Relaxed point defects in Mg2Cd2Te3Se (C2)

Each is one defect in a periodic cell, named by the atoms that it adds and removes. Nearby atoms may have rearranged, and its site needn't be the most stable one. Unless it was free, the lattice is the bulk crystal's, which may come from another functional.

One Te vacancy (Cd12Mg12Se6Te17, charge +2), relaxed in r2SCAN+rVV10:
47
Lattice="4.2583 -9.538 5.6968 4.2583 9.538 5.6968 -5.6999 0 11.3579" pbc="T T T"
Mg 0.721 -0.433 2.724
Te 1.484 -4.649 4.165
Te 1.407 1.741 4.168
Cd 2.113 0.191 6.432
Cd 2.143 6.407 6.456
Cd 1.632 -5.755 6.664
Te -0.026 -1.502 7.121
Mg -2.257 -0.027 7.816
Mg 4.799 -3.122 7.865
Mg 4.829 3.152 7.888
Se 2.814 1.731 8.49
Se 2.761 7.982 8.544
Se 2.822 -4.558 8.628
Mg 0.803 -3.076 9.244
Mg 0.787 3.126 9.163
Te -1.368 -4.676 9.857
Te -1.451 1.628 9.896
Te 5.682 -1.509 9.962
Cd 3.527 0.214 10.529
Cd 3.47 6.439 10.627
Cd 3.486 -6.2 10.654
Te 1.411 -7.934 11.368
Te 1.41 -1.435 11.368
Te 1.411 4.693 11.372
Cd -0.665 -6.202 12.088
Cd -0.642 6.445 12.114
Cd -0.706 0.213 12.212
Te -2.869 -1.503 12.778
Te 4.278 1.628 12.845
Te 4.189 -4.675 12.885
Mg 2.017 -3.075 13.493
Mg 2.036 3.124 13.579
Se -0.001 -4.556 14.111
Se 0.06 7.986 14.199
Se 0.009 1.729 14.252
Mg -2.006 3.152 14.85
Mg -1.977 -3.117 14.869
Mg 5.078 -0.031 14.922
Te 2.847 -1.504 15.619
Cd 1.194 -5.752 16.073
Cd 0.71 0.19 16.311
Cd 0.679 6.41 16.284
Te -1.44 -1.496 17.048
Te -1.438 4.75 17.048
Te 1.345 -4.646 18.574
Te 1.415 1.738 18.577
Mg 2.096 -0.437 20.022

One Te vacancy (Cd12Mg12Se6Te17, charge -2), relaxed in r2SCAN+rVV10:
47
Lattice="4.2583 -9.538 5.6968 4.2583 9.538 5.6968 -5.6999 0 11.3579" pbc="T T T"
Mg 0.353 0.367 2.458
Te 1.428 -4.647 4.208
Te 4.205 -7.901 5.651
Cd 2.446 0.957 5.748
Te 4.289 4.869 5.743
Te 4.239 -1.584 5.753
Cd 2.132 -6.125 6.51
Cd 2.026 6.433 6.503
Te 0.189 -1.185 6.986
Mg -2.215 -0.031 7.812
Mg 4.818 -3.242 7.901
Mg 4.806 3.167 7.906
Se 2.822 1.709 8.546
Se 2.773 8.067 8.528
Se 2.794 -4.63 8.598
Mg 0.852 -3 9.028
Mg 0.828 3.204 9.116
Cd 3.96 -7.027 9.898
Te -1.405 -4.497 9.908
Te 5.675 -1.495 9.929
Te -1.408 1.681 9.907
Cd 3.505 0.215 10.637
Cd 3.547 6.618 10.673
Te 1.403 -7.894 11.401
Te 1.389 -1.55 11.402
Te 1.429 4.801 11.384
Cd -0.706 -6.191 12.103
Cd -0.729 0.184 12.21
Cd -0.791 6.337 12.286
Te 4.211 -4.988 12.534
Te 4.232 1.688 12.948
Te -3.025 -1.261 13.043
Te -2.923 4.616 13.093
Mg 2.11 -3.369 13.436
Mg 2.007 3.229 13.635
Se -0.014 -4.636 14.215
Se -0.012 8.067 14.225
Se 0.019 1.72 14.287
Mg -2.012 -3.128 14.901
Mg 5.03 -0.052 15.001
Mg -2.156 2.826 15.277
Te 2.859 -1.718 15.606
Cd 0.668 -6.198 16.332
Cd 0.694 -0.005 16.259
Cd 0.665 6.675 16.448
Te 1.349 1.678 18.473
Mg 2.204 -0.003 20.525

One Mg vacancy (Cd12Mg11Se6Te18, charge -2), relaxed in r2SCAN+rVV10:
47
Lattice="4.2583 -9.538 5.6968 4.2583 9.538 5.6968 -5.6999 0 11.3579" pbc="T T T"
Te 1.397 1.522 4.015
Te 1.432 -4.655 4.219
Te 4.233 -1.568 5.693
Te 4.339 -8.017 5.856
Cd 2.258 -6.265 6.394
Cd 2.098 0.25 6.359
Cd 2.156 6.575 6.584
Te -0.019 -1.5 7.154
Mg 4.853 -3.194 7.876
Mg -2.253 -0.004 7.862
Mg 4.842 3.215 7.871
Se 2.846 -4.661 8.528
Se 2.837 1.725 8.524
Se 2.923 8.168 8.499
Mg 0.841 -3.198 9.173
Mg 0.815 3.176 9.196
Te -1.422 -4.659 9.888
Te 5.726 -1.511 9.911
Te -1.411 1.686 9.905
Cd 3.487 6.598 10.504
Cd 3.68 -6.29 10.554
Cd 3.569 0.165 10.602
Te 1.428 -7.912 11.362
Te 1.414 -1.543 11.363
Te 1.414 4.815 11.383
Cd -0.702 -6.211 12.137
Cd -0.818 0.059 12.176
Cd -0.727 6.521 12.174
Te 4.225 -4.695 12.837
Te -3.065 -1.358 12.926
Te 4.245 1.699 12.87
Mg 2.001 -3.193 13.544
Mg 1.988 3.162 13.563
Se -0.03 -4.621 14.203
Se -0.035 1.718 14.211
Se -0.015 8.089 14.238
Mg -2.068 -3.12 14.762
Mg 5.142 -0.061 14.863
Mg -2.119 3.111 14.922
Te 2.846 -1.495 15.585
Cd 0.565 -6.259 16.278
Cd 0.646 0.151 16.286
Cd 0.721 6.6 16.412
Te -1.451 4.824 17.035
Te 1.379 -4.701 18.533
Te 1.373 1.676 18.555
Mg 2.267 0.069 20.668

One interstitial Se atom (Cd12Mg12Se7Te18, charge -2), relaxed in r2SCAN+rVV10:
49
Lattice="4.2583 -9.538 5.6968 4.2583 9.538 5.6968 -5.6999 0 11.3579" pbc="T T T"
Mg 0.626 -0.147 2.241
Te 1.376 1.761 4.141
Te 4.258 -8.326 5.7
Te 4.258 -1.259 5.699
Te 4.258 4.814 5.699
Cd 2.224 -6.211 6.373
Cd 2.079 0.28 6.412
Cd 2.147 6.554 6.398
Te -0.027 -1.475 7.139
Te 0.029 4.885 7.207
Mg 4.758 -3.344 7.712
Mg 4.765 3.132 7.827
Mg -2.226 0.019 7.897
Se 2.758 8.086 8.516
Se 2.757 1.73 8.553
Se 2.66 -4.628 8.747
Mg 0.787 3.19 9.241
Mg 0.749 -3.115 9.259
Te 5.448 4.88 9.744
Te 5.612 -1.605 9.781
Te -1.45 1.714 9.936
Cd 3.59 0.166 10.566
Cd 3.455 6.55 10.572
Cd 3.464 -6.164 10.686
Te 1.404 -7.975 11.377
Te 1.407 -1.44 11.374
Te 1.408 4.812 11.376
Cd -0.653 -6.159 12.063
Cd -0.775 0.163 12.189
Cd -0.634 6.554 12.184
Te 4.264 1.715 12.82
Te -2.798 -1.607 12.975
Te -2.63 4.886 13.013
Mg 2.064 -3.115 13.488
Mg 2.023 3.185 13.509
Se 0.154 -4.627 14.003
Se 0.053 1.728 14.203
Se 0.058 8.09 14.241
Mg 5.04 0.017 14.855
Mg -1.952 3.134 14.928
Mg -1.942 -3.346 15.041
Te 2.783 4.886 15.54
Te 2.843 -1.479 15.612
Cd 0.738 0.276 16.341
Cd 0.597 -6.208 16.383
Cd 0.668 6.554 16.357
Se -1.44 -4.743 17.055
Te 1.438 1.762 18.61
Mg 2.187 -0.143 20.513

One interstitial Te atom (Cd12Mg12Se6Te19, charge -2), loosely relaxed in r2SCAN+rVV10:
49
Lattice="4.2583 -9.538 5.6968 4.2583 9.538 5.6968 -5.6999 0 11.3579" pbc="T T T"
Mg 0.691 0.296 2.16
Te 1.51 -4.67 4.201
Te 1.848 1.315 4.578
Te 4.213 4.804 5.773
Cd 2.168 6.623 6.506
Cd 2.507 -0.264 6.674
Cd 1.87 -5.599 6.826
Te -0.159 -1.298 7.043
Mg -2.383 0.11 7.825
Mg 4.862 3.123 7.918
Te 4.167 -6.523 8.04
Mg 4.804 -3.703 8
Se 2.946 8.224 8.49
Se 2.943 1.584 8.598
Se 2.311 -3.746 8.765
Mg 0.901 3.049 9.046
Mg 0.245 -2.619 9.402
Te 5.695 -1.684 9.801
Te -1.333 1.667 9.858
Cd 3.224 -5.758 10.493
Cd 3.628 6.603 10.511
Cd 3.659 0.076 10.67
Te 1.617 4.698 11.187
Te 1.364 -7.759 11.377
Te 1.367 -1.352 11.597
Cd -0.536 6.319 11.934
Cd -0.806 -6.16 12.144
Cd -0.799 0.299 12.261
Te 4.266 -4.652 12.849
Te 4.304 1.765 12.833
Te -2.639 4.736 12.763
Te -2.889 -1.474 12.875
Mg 2.043 3.189 13.497
Mg 2.023 -3.192 13.578
Se 0.095 7.867 14.013
Se 0.023 -4.666 14.205
Se 0.063 1.781 14.275
Mg -1.961 -3.178 14.857
Mg 5.203 0.131 14.872
Mg -2.048 3.082 14.958
Te 3.009 -1.48 15.531
Te 2.699 4.899 15.596
Cd 0.725 0.051 16.202
Cd 0.602 -6.363 16.272
Cd 0.557 6.569 16.332
Te -1.311 -8.354 16.545
Te -1.118 -1.902 17.154
Te 1.328 1.626 18.44
Mg 2.244 -0.34 20.187

One interstitial Te atom (Cd12Mg12Se6Te19, charge -1, atomic moments summing to 0.6 μB), relaxed in r2SCAN+rVV10:
49
Lattice="4.2583 -9.538 5.6968 4.2583 9.538 5.6968 -5.6999 0 11.3579" pbc="T T T"
Mg 0.68 0.157 2.222
Te 1.446 -4.626 4.225
Te 1.652 1.518 4.525
Te 4.234 4.862 5.768
Cd 2.115 6.587 6.5
Cd 2.356 -0.059 6.663
Cd 1.554 -5.655 6.813
Te -0.118 -1.367 7.121
Te 3.99 -6.738 7.456
Mg 4.752 -3.579 7.903
Mg -2.345 0.099 7.895
Mg 4.906 3.19 7.891
Se 2.878 8.205 8.483
Se 2.989 1.675 8.592
Se 2.435 -4.109 8.866
Mg 0.992 3.185 9.058
Mg 0.41 -2.788 9.398
Te 5.648 -1.636 9.824
Te -1.15 1.679 9.845
Cd 3.576 -6.222 10.377
Cd 3.565 6.641 10.537
Cd 3.594 0.101 10.648
Te 1.551 4.778 11.268
Te 1.427 -7.832 11.378
Te 1.369 -1.395 11.559
Cd -0.586 6.419 12.022
Cd -0.699 -6.157 12.112
Cd -0.796 0.259 12.248
Te 4.253 -4.717 12.755
Te -2.723 4.828 12.825
Te 4.085 1.717 12.896
Te -2.834 -1.529 12.975
Mg 2.068 -3.21 13.534
Mg 1.889 3.219 13.556
Se 0.027 7.961 14.089
Se 0.057 -4.654 14.202
Se -0.053 1.759 14.312
Mg -1.941 -3.235 14.941
Mg 5.133 0.104 14.883
Mg -2.065 3.18 14.977
Te 2.944 -1.501 15.543
Te 2.698 4.906 15.611
Cd 0.91 -6.206 16.204
Cd 0.723 0.083 16.251
Cd 0.598 6.627 16.358
Te -0.71 -8.5 16.506
Te -1.27 -1.737 17.158
Te 1.389 1.694 18.463
Mg 2.137 -0.23 20.28

Se in place of one Mg atom (Cd12Mg11Se7Te18, charge -2), loosely relaxed in r2SCAN+rVV10:
48
Lattice="4.2583 -9.538 5.6968 4.2583 9.538 5.6968 -5.6999 0 11.3579" pbc="T T T"
Se -0.632 -0.612 3.29
Te 1.462 1.587 4.092
Te 1.497 -4.574 4.183
Te 4.201 -1.491 5.652
Cd 2.059 6.257 5.943
Cd 2.28 -6.239 6.329
Cd 2.123 0.326 6.468
Te 0.064 -1.404 7.369
Mg 4.858 -3.182 7.752
Mg -2.208 0.088 7.92
Mg 4.846 3.298 7.865
Se 1.948 7.167 8.374
Se 2.888 -4.663 8.482
Se 2.876 1.826 8.58
Mg 0.892 3.338 9.237
Mg 0.929 -3.215 9.259
Te 5.73 -1.402 9.691
Te -1.36 -4.654 9.893
Te -1.328 1.8 9.924
Cd 3.534 -6.39 10.475
Cd 3.605 0.206 10.622
Cd 3.738 6.782 10.656
Te 1.333 -7.915 11.406
Te 1.509 -1.531 11.404
Te 1.572 4.891 11.471
Cd -0.741 0.069 12.103
Cd -0.627 6.552 12.147
Cd -0.693 -6.124 12.197
Te 4.134 -4.822 12.732
Te -3.005 -1.311 12.844
Te 4.338 1.693 12.884
Mg 2.107 -3.132 13.605
Mg 2.056 3.148 13.576
Se 0.025 -4.523 14.218
Se 0.038 1.68 14.166
Se 0.036 8.142 14.225
Mg -2.018 -3.03 14.715
Mg -2.027 3.087 14.769
Mg 5.291 -0.068 14.862
Te 2.86 -1.397 15.641
Cd 0.609 -6.198 16.246
Cd 0.663 0.19 16.327
Cd 0.796 6.635 16.347
Te -1.326 4.752 16.892
Te -1.306 -7.96 17.182
Te 1.432 -4.646 18.494
Te 1.375 1.765 18.57
Mg 2.341 0.142 20.628

Se in place of one Mg atom (Cd12Mg11Se7Te18, charge -4), loosely relaxed in r2SCAN+rVV10:
48
Lattice="4.2583 -9.538 5.6968 4.2583 9.538 5.6968 -5.6999 0 11.3579" pbc="T T T"
Te 2.26 2.272 5.431
Cd 2.144 6.403 6.474
Cd 2.221 -0.161 6.627
Cd 2.513 -6.51 6.714
Te -0.193 -1.551 6.99
Mg 4.347 3.014 7.467
Mg -2.368 0.011 7.787
Mg 4.848 -3.227 7.86
Se 2.703 -4.366 8.479
Se 2.951 7.8 8.481
Se 3.917 -7.818 8.716
Se 2.807 1.429 8.851
Mg 0.695 -3.049 9.134
Mg 0.823 3.008 9.088
Te 5.675 4.464 9.834
Te -1.504 -4.556 9.884
Te 5.72 -1.564 9.884
Te -1.408 1.589 9.855
Cd 3.591 6.222 10.429
Cd 3.469 -6.147 10.582
Cd 3.613 0.021 10.904
Te 1.358 4.651 11.311
Te 1.353 -1.609 11.425
Te 1.169 -7.77 11.538
Cd -0.796 6.396 11.95
Cd -1.012 -6.156 12.179
Cd -0.796 0.07 12.184
Te 4.119 -4.677 12.9
Te 4.287 1.67 13.016
Te -3.075 -1.198 13.055
Mg 2.063 3.188 13.552
Mg 1.942 -3.147 13.663
Se -0.057 7.994 14.012
Se 0.073 1.712 14.136
Se -0.137 -4.563 14.168
Mg -2.311 -3.257 14.74
Mg 6.033 0.398 14.83
Mg -1.834 3.242 14.884
Te 3.041 -1.41 15.497
Cd 0.581 -6.292 16.096
Cd 0.719 0.012 16.129
Cd 0.79 6.97 16.379
Te -1.329 -8.143 16.642
Te -1.389 -1.743 16.944
Te -1.196 5.109 16.911
Te 1.068 1.658 18.36
Te 1.322 -4.828 18.462
Mg 2.17 -0.049 20.241

Se in place of one Mg atom (Cd12Mg11Se7Te18, charge -1, atomic moments summing to 0.6 μB), loosely relaxed in r2SCAN+rVV10:
48
Lattice="4.2583 -9.538 5.6968 4.2583 9.538 5.6968 -5.6999 0 11.3579" pbc="T T T"
Se -0.554 -0.04 2.78
Te 1.447 1.773 4.135
Te 1.527 -4.656 4.153
Cd 2.147 6.279 6.207
Cd 2.257 -6.222 6.375
Cd 2.121 0.229 6.357
Te -0.017 -1.474 7.125
Mg 4.86 -3.172 7.831
Mg -2.25 0.016 7.867
Mg 4.86 3.181 7.863
Se 2.856 -4.631 8.495
Se 2.857 1.711 8.503
Se 2.32 7.462 8.628
Mg 0.859 -3.174 9.156
Mg 0.848 3.152 9.192
Te -1.372 -4.663 9.878
Te 5.76 -1.478 9.855
Te -1.371 1.672 9.903
Cd 3.52 -6.202 10.587
Cd 3.58 0.157 10.589
Cd 3.57 6.318 10.731
Te 1.471 -1.559 11.346
Te 1.383 -7.856 11.425
Te 1.354 4.727 11.441
Cd -0.735 0.04 12.146
Cd -0.693 6.61 12.101
Cd -0.713 -6.121 12.192
Te 4.275 1.735 12.805
Te 4.198 -4.715 12.868
Te -3.001 -1.328 12.888
Mg 2.064 -3.092 13.604
Mg 2.013 3.122 13.603
Se 0.031 -4.544 14.222
Se 0.013 1.659 14.201
Se 0.025 8.081 14.232
Mg -2.004 -3.05 14.744
Mg 5.312 0.138 14.832
Mg -1.975 3.164 14.76
Te 2.925 -1.343 15.575
Cd 0.697 -6.19 16.243
Cd 0.702 0.17 16.337
Cd 0.81 6.619 16.384
Te -1.45 -1.523 17.034
Te -1.308 4.743 16.959
Te -1.31 -7.921 17.168
Te 1.416 -4.621 18.487
Te 1.419 1.702 18.601
Mg 2.334 0.053 20.659

Se in place of one Mg atom (Cd12Mg11Se7Te18, charge -3, atomic moments summing to 0.6 μB), relaxed in r2SCAN+rVV10:
48
Lattice="4.2583 -9.538 5.6968 4.2583 9.538 5.6968 -5.6999 0 11.3579" pbc="T T T"
Se -0.121 1.797 2.98
Te 1.911 2.09 5.112
Cd 2.35 -6.333 6.474
Cd 2.054 6.383 6.476
Cd 2.271 -0.164 6.584
Te -0.168 -1.511 7.032
Mg -2.373 -0.011 7.839
Mg 4.676 3.131 7.795
Mg 4.844 -3.288 7.89
Se 2.636 -4.405 8.42
Se 3.017 7.781 8.417
Se 2.843 1.559 8.697
Mg 0.792 3.054 9.08
Mg 0.661 -3.046 9.162
Te -1.521 -4.589 9.897
Te 5.684 -1.577 9.886
Te -1.433 1.618 9.868
Te 5.693 4.704 9.889
Cd 3.247 -6.099 10.513
Cd 3.466 6.329 10.504
Cd 3.609 0.126 10.791
Te 1.351 4.638 11.341
Te 1.392 -1.559 11.398
Te 1.186 -7.888 11.467
Cd -0.806 6.415 12.005
Cd -0.914 -6.17 12.156
Cd -0.812 0.046 12.159
Te 4.059 -4.707 12.849
Te -2.917 4.692 12.82
Te -3.104 -1.205 13.021
Te 4.36 1.649 13
Mg 2.093 3.139 13.566
Mg 1.946 -3.118 13.658
Se 0.097 1.654 14.146
Se -0.058 7.961 14.117
Se -0.107 -4.584 14.165
Mg -2.197 -3.163 14.716
Mg 6.248 0.431 14.735
Mg -1.857 3.114 14.886
Te 3.068 -1.44 15.515
Cd 0.56 -6.277 16.157
Cd 0.769 -0.007 16.159
Cd 0.684 6.787 16.465
Te -1.419 -8.078 16.74
Te -1.337 -1.749 16.988
Te -1.33 4.901 17.007
Te 1.188 1.635 18.402
Mg 2.176 -0.08 20.338

Te in place of one Mg atom (Cd12Mg11Se6Te19, charge +2), loosely relaxed in r2SCAN+rVV10:
48
Lattice="4.2583 -9.538 5.6968 4.2583 9.538 5.6968 -5.6999 0 11.3579" pbc="T T T"
Te 0.604 -0.009 2.18
Te 1.45 -4.693 4.2
Te 1.499 1.812 4.306
Te 4.234 4.774 5.714
Cd 2.067 6.446 6.379
Cd 2.036 -6.134 6.526
Cd 2.164 0.086 6.54
Te -0.045 -1.488 7.165
Mg 4.833 -3.153 7.883
Mg -2.271 -0.011 7.853
Mg 4.847 3.14 7.889
Se 2.822 -4.602 8.536
Se 2.824 1.719 8.529
Se 2.671 7.887 8.611
Mg 0.805 -3.154 9.199
Mg 0.826 3.168 9.189
Te -1.403 -4.658 9.91
Te 5.674 -1.473 9.913
Te -1.41 1.683 9.861
Cd 3.391 -6.146 10.609
Cd 3.503 0.172 10.599
Cd 3.531 6.395 10.728
Te 1.39 -7.93 11.375
Te 1.413 -1.558 11.389
Te 1.369 4.761 11.396
Cd -0.714 -6.206 12.139
Cd -0.555 0.292 12.11
Cd -0.714 6.514 12.135
Te -2.728 -1.522 12.74
Te 4.199 -4.712 12.859
Te 4.225 1.667 12.858
Mg 1.99 -3.187 13.558
Mg 2.027 3.186 13.579
Se -0.04 -4.618 14.189
Se -0.014 8.071 14.199
Se 0.04 1.714 14.251
Mg -1.903 3.239 14.803
Mg 5.012 0.008 14.907
Mg -2.021 -3.202 14.953
Te 2.843 -1.525 15.583
Cd 0.829 -6.072 16.235
Cd 0.611 6.433 16.175
Cd 0.736 0.157 16.321
Te -1.429 -7.779 16.943
Te -1.417 -1.525 17.049
Te 1.361 -4.644 18.556
Te 1.397 1.695 18.574
Mg 2.213 -0.077 20.512

Te in place of one Mg atom (Cd12Mg11Se6Te19, charge +1, atomic moments summing to 0.6 μB), loosely relaxed in r2SCAN+rVV10:
48
Lattice="4.2583 -9.538 5.6968 4.2583 9.538 5.6968 -5.6999 0 11.3579" pbc="T T T"
Te 0.764 -0.378 2.676
Te 1.441 -4.659 4.192
Te 1.526 1.9 4.336
Te 4.216 -1.519 5.677
Te 4.252 4.802 5.696
Cd 2.037 6.438 6.331
Cd 2.167 -6.192 6.443
Cd 2.139 0.182 6.529
Te -0.049 -1.47 7.117
Mg -2.264 0.004 7.845
Mg 4.821 -3.141 7.861
Mg 4.859 3.171 7.881
Se 2.806 -4.593 8.494
Se 2.843 1.748 8.56
Se 2.526 7.825 8.582
Mg 0.803 -3.132 9.157
Mg 0.824 3.189 9.18
Te -1.409 1.706 9.845
Te -1.396 -4.646 9.898
Te 5.703 -1.46 9.867
Cd 3.364 -6.149 10.56
Cd 3.554 0.182 10.608
Cd 3.469 6.401 10.68
Te 1.368 -7.937 11.348
Te 1.451 -1.555 11.357
Te 1.331 4.753 11.419
Cd -0.723 -6.195 12.142
Cd -0.523 0.306 12.073
Cd -0.733 6.547 12.133
Te -2.621 -1.542 12.708
Te 4.174 -4.727 12.828
Te 4.249 1.718 12.842
Mg 1.985 -3.188 13.546
Mg 2.03 3.177 13.588
Se -0.012 -4.647 14.203
Se 0.034 1.716 14.246
Se -0.022 8.104 14.191
Mg -1.902 3.269 14.779
Mg -2.001 -3.207 14.897
Mg 4.975 0.009 14.869
Te 2.796 -1.508 15.575
Cd 0.627 6.478 16.176
Cd 0.707 -6.172 16.276
Cd 0.678 0.149 16.34
Te -1.386 -7.902 17.103
Te 1.35 -4.626 18.523
Te 1.391 1.693 18.571
Mg 2.255 0.017 20.602

Mg in place of one Se atom (Cd12Mg13Se5Te18, charge +2), relaxed in r2SCAN+rVV10:
48
Lattice="4.2583 -9.538 5.6968 4.2583 9.538 5.6968 -5.6999 0 11.3579" pbc="T T T"
Mg 0.638 -0.101 2.162
Te 1.424 1.676 4.133
Te 1.598 -4.808 4.542
Te 4.184 -1.419 5.608
Te 4.274 4.743 5.805
Cd 2.103 0.324 6.485
Cd 2.08 6.392 6.518
Cd 2.492 -6.113 6.991
Te -0.048 -1.426 7.057
Mg 5.397 -2.665 7.665
Mg -2.284 -0.02 7.908
Mg 4.976 3.219 8.057
Se 2.85 1.839 8.526
Se 2.876 7.982 8.52
Mg 0.742 3.239 9
Mg 0.731 -6.239 9.272
Mg 0.367 -2.741 9.356
Cd 3.541 -6.019 9.841
Te -1.392 1.69 9.868
Te 5.743 -1.418 10.032
Cd 3.492 0.188 10.456
Cd 3.633 6.414 10.549
Te 1.418 4.799 11.24
Te 1.482 -7.921 11.33
Te 1.454 -1.466 11.461
Cd -0.672 6.46 12.134
Cd -0.741 0.216 12.161
Cd -0.693 -6.297 12.319
Te 4.123 -4.827 12.485
Te -2.805 -1.566 12.859
Te 4.276 1.612 12.883
Te -2.856 4.835 12.881
Mg 1.959 3.149 13.387
Mg 2.082 -3.278 13.512
Se 0.028 -4.64 14.235
Se -0.01 1.768 14.195
Se -0.041 8.072 14.204
Mg -2.026 -3.264 14.919
Mg 5.087 -0.191 14.925
Mg -2.02 3.165 14.944
Te 2.821 -1.587 15.582
Te 2.787 4.816 15.616
Cd 0.713 0.172 16.194
Cd 0.712 -6.206 16.292
Cd 0.457 6.619 16.351
Te -1.377 -7.897 17.122
Te 1.37 1.632 18.524
Mg 2.263 0.074 20.625

Mg in place of one Se atom (Cd12Mg13Se5Te18, charge +4), relaxed in r2SCAN+rVV10:
48
Lattice="4.2583 -9.538 5.6968 4.2583 9.538 5.6968 -5.6999 0 11.3579" pbc="T T T"
Mg 0.883 -0.338 2.155
Te 1.384 -4.478 4.009
Te 1.313 1.726 4.091
Te 4.111 -1.359 5.571
Cd -0.548 3.042 5.702
Te 4.354 -7.887 5.897
Cd 2.2 6.576 6.402
Cd 2.094 0.339 6.519
Te -0.062 -1.322 7.086
Mg 5.399 -2.535 7.613
Mg 4.848 3.254 7.745
Mg -2.331 0.082 7.786
Se 2.835 1.881 8.53
Se 2.833 8.235 8.534
Mg 2.829 -8.078 8.558
Mg 0.819 3.256 9.303
Mg 0.3 -2.578 9.437
Te -1.414 1.714 9.826
Te -1.355 -4.643 9.87
Te 5.74 -1.311 9.984
Cd 3.568 0.337 10.545
Cd 3.483 6.576 10.66
Te 1.317 -7.896 11.172
Cd 6.197 3.008 11.342
Te 1.426 4.887 11.427
Te 1.553 -1.367 11.484
Cd -0.817 -6.141 12.138
Cd -0.626 0.331 12.135
Cd -0.707 6.511 12.248
Te -2.614 -1.576 12.72
Te 4.341 1.722 12.98
Te 4.284 -4.461 13.051
Mg 1.885 -3.168 13.576
Mg 2.019 3.263 13.563
Se -0.016 -4.715 14.208
Se -0.021 1.87 14.204
Se -0.01 8.155 14.214
Mg -2.062 3.263 14.848
Mg -1.921 -3.18 14.852
Mg 4.769 -0.349 14.892
Te 2.575 -1.58 15.72
Cd 0.693 6.522 16.188
Cd 0.781 -6.132 16.285
Cd 0.589 0.339 16.272
Te -1.448 4.886 16.981
Te 1.318 -4.632 18.552
Te 1.381 1.704 18.594
Mg 2.316 0.088 20.645

Mg in place of one Se atom (Cd12Mg13Se5Te18, charge -2), relaxed in r2SCAN+rVV10:
48
Lattice="4.2583 -9.538 5.6968 4.2583 9.538 5.6968 -5.6999 0 11.3579" pbc="T T T"
Mg 0.577 0.068 2.191
Te 1.486 1.555 4.336
Te 3.98 4.798 5.652
Te 4.294 -1.811 5.828
Cd 2.855 -5.391 6.331
Cd 2.208 -0.044 6.5
Cd 1.974 6.652 6.559
Te -0.119 -1.513 7.18
Te -0.031 4.877 7.42
Mg -2.333 0.05 7.743
Mg 4.747 3.121 7.745
Mg 4.555 -3.838 7.992
Se 2.842 1.605 8.561
Se 2.793 8.177 8.586
Mg 1.922 -5.667 8.981
Mg 0.658 -3.184 9.295
Mg 0.878 3.086 9.273
Te 5.58 4.858 9.686
Te 5.576 -1.653 9.802
Te -1.416 1.629 9.846
Cd 4.384 -5.344 10.333
Cd 3.514 6.511 10.584
Cd 3.655 0.185 10.726
Te 1.557 -7.705 11.28
Te 1.411 -1.491 11.434
Te 1.459 4.731 11.442
Cd -0.713 -6.228 12.09
Cd -0.691 6.448 12.088
Cd -0.747 0.169 12.16
Te -2.928 -1.483 12.829
Te -2.838 4.778 12.77
Te 4.452 1.899 12.861
Mg 1.937 -3.199 13.584
Mg 2.074 3.115 13.644
Se -0.06 8.077 14.137
Se -0.078 -4.67 14.214
Se 0.01 1.67 14.262
Mg -2.101 -3.194 14.849
Mg -2.077 3.07 14.815
Mg 5.025 0.121 14.912
Te 2.833 -1.468 15.588
Te 2.579 4.927 15.688
Cd 0.618 -6.316 16.262
Cd 0.564 0.044 16.35
Cd 0.396 6.533 16.321
Te -1.51 -8.033 16.957
Te 1.34 1.659 18.521
Mg 2.118 -0.119 20.522

Mg in place of one Se atom (Cd12Mg13Se5Te18, charge -4), relaxed in r2SCAN+rVV10:
48
Lattice="4.2583 -9.538 5.6968 4.2583 9.538 5.6968 -5.6999 0 11.3579" pbc="T T T"
Mg 0.574 0.11 2.177
Te 1.262 1.699 4.331
Te 4.192 -7.88 5.66
Te 4.109 4.764 5.701
Cd 2.121 0.024 6.375
Cd 2.005 6.525 6.524
Cd 2.894 -5.181 6.992
Te -0.062 -1.567 7.221
Te -0.048 4.748 7.182
Mg -2.254 -0.052 7.881
Mg 4.747 3.142 7.879
Mg 4.654 -3.165 8.023
Se 2.797 1.602 8.539
Se 2.819 8.118 8.543
Mg 1.66 -3.268 8.917
Mg 1.307 -6.22 9.114
Mg 0.843 3.14 9.21
Cd 3.798 -5.161 9.791
Te -1.293 -4.563 9.865
Te 5.826 -1.4 9.939
Te -1.426 1.67 9.919
Te 5.649 4.717 9.924
Cd 3.494 0.024 10.626
Cd 3.63 6.529 10.569
Te 1.311 -1.611 11.327
Te 1.297 -8.025 11.4
Te 1.504 4.761 11.387
Cd -0.795 -6.221 12.095
Cd -0.653 6.418 12.123
Cd -0.706 0.144 12.235
Te -2.945 -1.526 12.868
Te 4.177 1.63 12.886
Mg 1.982 -3.278 13.465
Mg 2.01 3.184 13.645
Se -0.068 -4.676 14.196
Se 0.013 8 14.209
Se -0.1 1.859 14.252
Mg -2.131 -3.268 14.899
Mg 4.955 -0.113 14.901
Mg -2.258 3.149 14.87
Te 2.76 -1.619 15.563
Cd 0.633 0.165 16.202
Cd 0.626 -6.212 16.342
Cd 0.627 6.378 16.322
Te -1.368 -1.602 17.024
Te 1.373 -4.602 18.534
Te 1.308 1.654 18.52
Mg 2.361 0.036 20.565
